Relaxed surfaces of CdSrSSe (R3m)

Miller indices refer to the conventional cell with roughly a = 4.1 Å, c = 19.7 Å. A slab's termination, or an adsorbate's site, needn't be the most stable one. Unless it was free, the lattice is the bulk crystal's, which may come from another functional.

A (10-14) slab (5 Cd, 5 S, 5 Se and 5 Sr atoms), relaxed in r2SCAN+rVV10 with the first 4 atoms held:
20
Lattice="4.1604 0 0 0 8.174 0 0 0 27.2513" pbc="T T F"
Se 0 0.19 13.53
Cd 2.08 2.111 13.619
S 0 4.014 13.721
Sr 2.08 6.102 13.689
Se 0 4.172 7.599
Sr 2.08 1.85 7.793
S 0 7.94 7.9
Cd 2.08 6.036 8.016
Cd 0 0.043 10.606
S 2.08 1.904 10.748
Sr 0 3.988 10.727
Se 2.08 6.251 10.708
Se 2.08 2.335 16.518
Sr 0 0.084 16.593
Cd 0 4.227 16.642
S 2.08 6.144 16.604
Cd 2.08 6.377 19.235
Se 0 4.479 19.506
S 0 0.047 19.555
Sr 2.08 2.188 19.555

A (11-20) slab (7 Cd, 7 S, 7 Se and 7 Sr atoms), relaxed in r2SCAN+rVV10 with the first 12 atoms held:
28
Lattice="7.036 0 0 -2.4601 6.7731 0 0 0 27.8813" pbc="T T F"
Se 4.796 1.742 11.86
Sr 2.169 3.343 11.86
S -0.257 5.018 11.86
Cd 4.569 6.77 11.86
S 0.973 1.631 13.941
Cd 5.799 3.384 13.941
Se 3.566 5.129 13.941
Sr 0.938 6.73 13.941
Se 4.796 1.742 16.021
Sr 2.169 3.343 16.021
S -0.257 5.018 16.021
Cd 4.569 6.77 16.021
Se 5.366 1.712 7.521
Sr 1.222 3.053 7.535
S -0.42 5.277 7.736
Cd 4.527 6.567 8.179
Se 3.22 4.637 9.412
Sr 3.576 0.048 9.6
Cd 5.687 3.433 9.745
S 1.048 1.504 9.968
S 1.048 1.504 17.914
Cd 5.687 3.433 18.136
Sr 3.576 0.048 18.282
Se 3.22 4.637 18.469
Cd 4.527 6.567 19.702
S -0.42 5.277 20.145
Sr 1.222 3.053 20.346
Se 5.366 1.712 20.36

A (10-17) slab (14 Cd, 14 S, 14 Se and 14 Sr atoms), relaxed in r2SCAN+rVV10 with the first 26 atoms held:
56
Lattice="8.3208 0 0 -2.0802 10.6965 0 0 0 30.9935" pbc="T T F"
Cd 0 5.659 12.155
Cd 4.16 5.659 12.155
Se 2.08 3.786 12.594
Se 6.241 3.786 12.594
Sr 0 1.653 13.363
Sr 4.16 1.653 13.363
S 0 10.349 13.963
S 4.16 10.349 13.963
Cd 2.08 8.491 14.383
Cd 6.241 8.491 14.383
Se 0 6.618 14.822
Se 4.16 6.618 14.822
Sr 2.08 4.485 15.59
Sr 6.241 4.485 15.59
S 0 2.484 16.191
S 4.16 2.484 16.191
Cd 2.08 0.626 16.611
Cd 6.241 0.626 16.611
Se 2.08 9.449 17.049
Se 6.241 9.449 17.049
Sr 0 7.317 17.818
Sr 4.16 7.317 17.818
S 2.08 5.316 18.418
S 6.241 5.316 18.418
Cd 0 3.458 18.838
Cd 4.16 3.458 18.838
Se 0.045 8.579 8.074
Se 4.121 8.559 8.077
Cd 6.236 9.932 8.247
Sr 6.259 6.504 8.883
Sr 2.067 6.555 8.882
S 0.016 4.555 9.542
S 4.15 4.626 9.524
Cd 2.153 2.909 10.061
Cd 6.168 2.905 10.064
Se -0.004 1 10.221
Se 4.162 1.025 10.324
Sr 0.063 9.509 11.019
Sr 4.096 9.501 11.017
S 2.076 7.485 11.736
S 6.245 7.532 11.725
Se 2.074 1.586 19.311
Se 6.244 1.634 19.329
Sr 6.155 10.145 20.085
Sr 2.158 10.156 20.084
S 4.149 8.02 20.645
S -0.002 8.145 20.776
Cd 2.169 6.18 20.904
Cd 6.162 6.221 20.891
Se 4.205 4.481 21.635
Se -0.031 4.599 21.591
Sr 2.058 2.502 22.242
Sr 6.252 2.327 22.33
Cd 0.003 9.796 22.716
S 0.052 0.457 22.859
S 4.098 0.475 22.852

A (11-26) slab (7 Cd, 7 S, 7 Se and 7 Sr atoms), relaxed in r2SCAN+rVV10 with the first 10 atoms held:
28
Lattice="7.2061 0 0 2.402 7.8131 0 0 0 27.8984" pbc="T T F"
Sr 7.206 3.858 12.131
Cd 6.005 0.053 12.195
S 1.201 1.304 12.982
Se 2.402 5.486 13.155
Sr 3.603 2.751 13.892
Cd 4.804 6.758 13.956
S 4.804 0.197 14.743
Se 6.005 4.378 14.916
Sr 7.206 1.643 15.653
Cd 8.407 5.65 15.716
S 5.165 4.112 7.758
Sr 7.363 5.712 8.455
Cd 6.209 2.268 8.976
Se 2.367 7.658 9.453
S 1.36 3.348 9.603
Sr 3.72 4.896 10.145
Cd 2.275 1.098 10.606
Se 6.057 6.604 11.157
S 4.812 2.339 11.29
Se 2.427 3.296 16.584
S 3.541 6.888 16.72
Cd 4.895 4.632 17.326
Sr 3.481 0.551 17.683
Se 5.795 2.29 18.342
S 7.288 5.782 18.313
Cd 8.187 3.365 18.923
Sr 9.444 7.584 19.364
Se 2.096 1.462 20.252
